Relaxed crystal structures

Zr6PtPb2 (P-62m), relaxed in r2SCAN:
{"group": "P-62m", "cell": {"a": 8.055, "c": 3.632}, "sites": [["Zr", "3f", 0.3972, 0, 0], ["Zr", "3g", 0.7502, 0, 0.5], ["Pt", "1a", 0, 0, 0], ["Pb", "2d", "1/3", "2/3", 0.5]]}
